Relaxed surfaces of TlS (I4/mcm)

Miller indices refer to the conventional cell with roughly a = 7.8 Å, c = 6.8 Å. A slab's termination, or an adsorbate's site, needn't be the most stable one. Unless it was free, the lattice is the bulk crystal's, which may come from another functional.

A (110) slab (12 S and 12 Tl atoms), relaxed in r2SCAN+rVV10 with the first 12 atoms held:
24
Lattice="6.3973 0 0 -2.8051 5.7495 0 0 0 30.6764" pbc="T T F"
S 4.097 1.437 11.802
Tl 0.898 1.437 12.625
Tl 2.694 4.312 12.625
S -0.505 4.312 13.449
Tl 3.199 0 15.338
S 5.699 0.436 15.338
S 2.494 2.439 15.338
Tl -1.403 2.875 15.338
S -0.505 4.312 17.228
Tl 0.898 1.437 18.051
Tl 2.694 4.312 18.051
S 4.097 1.437 18.874
Tl 0.898 1.437 7.407
S 4.097 1.437 7.941
Tl 4.814 2.958 9.847
S 1.033 3.185 9.846
S -2.042 5.439 9.846
Tl 0.575 5.666 9.847
Tl 4.814 2.958 20.829
S 1.033 3.185 20.83
S -2.042 5.439 20.83
Tl 0.575 5.666 20.829
S 4.097 1.437 22.735
Tl 0.898 1.437 23.269

A (100) slab (12 S and 12 Tl atoms), relaxed in r2SCAN+rVV10:
24
Lattice="6.7795 0 0 0 7.6728 0 0 0 24.745" pbc="T T F"
S 3.39 2.444 7.164
S 0 5.228 7.164
Tl 1.695 3.836 8.42
Tl 5.085 3.836 8.42
Tl 1.695 0 8.568
Tl 5.085 0 8.568
S 0 2.459 9.837
S 3.39 5.214 9.837
S 3.39 1.332 10.982
S 0 6.341 10.982
Tl 1.695 0 12.373
Tl 5.085 0 12.373
Tl 1.695 3.836 12.373
Tl 5.085 3.836 12.373
S 0 1.332 13.763
S 3.39 6.341 13.763
S 3.39 2.459 14.908
S 0 5.214 14.908
Tl 1.695 0 16.177
Tl 5.085 0 16.177
Tl 1.695 3.836 16.325
Tl 5.085 3.836 16.325
S 0 2.444 17.581
S 3.39 5.228 17.581

A (301) slab (20 S and 20 Tl atoms), relaxed in r2SCAN+rVV10 with the first 14 atoms held:
40
Lattice="7.6728 0 0 -3.8364 10.8688 0 0 0 26.4721" pbc="T T F"
Tl 0 5.648 11.441
Tl 3.836 5.648 11.441
S 1.336 0.419 11.986
S -1.336 7.706 12.093
Tl 0 2.477 12.638
Tl 3.836 2.477 12.638
S 2.5 8.116 13.182
S 1.336 4.534 13.29
Tl 0 10.174 13.834
Tl 3.836 10.174 13.834
S 5.173 4.945 14.379
S 6.337 1.362 14.486
Tl 0 7.002 15.031
Tl 3.836 7.002 15.031
Tl -0.146 7.079 7.028
S 5.339 2.155 7.09
Tl 4.646 4.233 8.223
S -1.209 9.737 8.288
S 5.108 6.559 8.426
Tl 3.806 1.038 8.829
Tl 0.024 1.456 8.966
S 2.627 3.186 9.514
S 1.415 6.753 9.613
Tl 3.949 8.918 10.121
Tl 0.117 8.848 10.316
S 6.359 3.565 10.716
S 5.237 0.101 10.816
S 2.436 1.68 15.656
S -2.523 9.085 15.756
Tl 3.719 3.803 16.156
Tl -0.112 3.733 16.351
S 2.421 5.898 16.859
S 1.21 9.465 16.958
Tl -0.024 0.326 17.506
Tl 3.866 0.743 17.643
S -1.271 6.091 18.046
S 5.045 2.913 18.185
Tl -0.809 8.418 18.249
Tl 3.982 5.572 19.444
S -1.503 10.496 19.382

A (110) slab (16 S and 16 Tl atoms), relaxed in r2SCAN+rVV10 with the first 12 atoms held:
32
Lattice="6.3973 0 0 -2.8051 5.7495 0 0 0 36.1019" pbc="T T F"
Tl 3.199 0 15.338
S 5.699 0.436 15.338
S 2.494 2.439 15.338
Tl -1.403 2.875 15.338
S -0.505 4.312 17.228
Tl 0.898 1.437 18.051
Tl 2.694 4.312 18.051
S 4.097 1.437 18.874
Tl 3.199 0 20.764
Tl -1.403 2.875 20.764
S 1.098 3.311 20.764
S -2.107 5.313 20.764
Tl 0.898 1.437 7.316
S 4.097 1.437 7.849
Tl 4.788 2.973 9.751
S 1.023 3.174 9.759
S -2.032 5.451 9.759
Tl 0.6 5.652 9.751
S 4.097 1.437 11.697
Tl 0.898 1.437 12.476
Tl 2.694 4.312 12.651
S -0.505 4.312 13.407
S 4.097 1.437 22.695
Tl 0.898 1.437 23.451
Tl 2.694 4.312 23.626
S -0.505 4.312 24.405
S 5.624 0.299 26.343
S 2.57 2.576 26.343
Tl 2.992 0.098 26.35
Tl -1.196 2.777 26.35
S -0.505 4.312 28.253
Tl 2.694 4.312 28.786
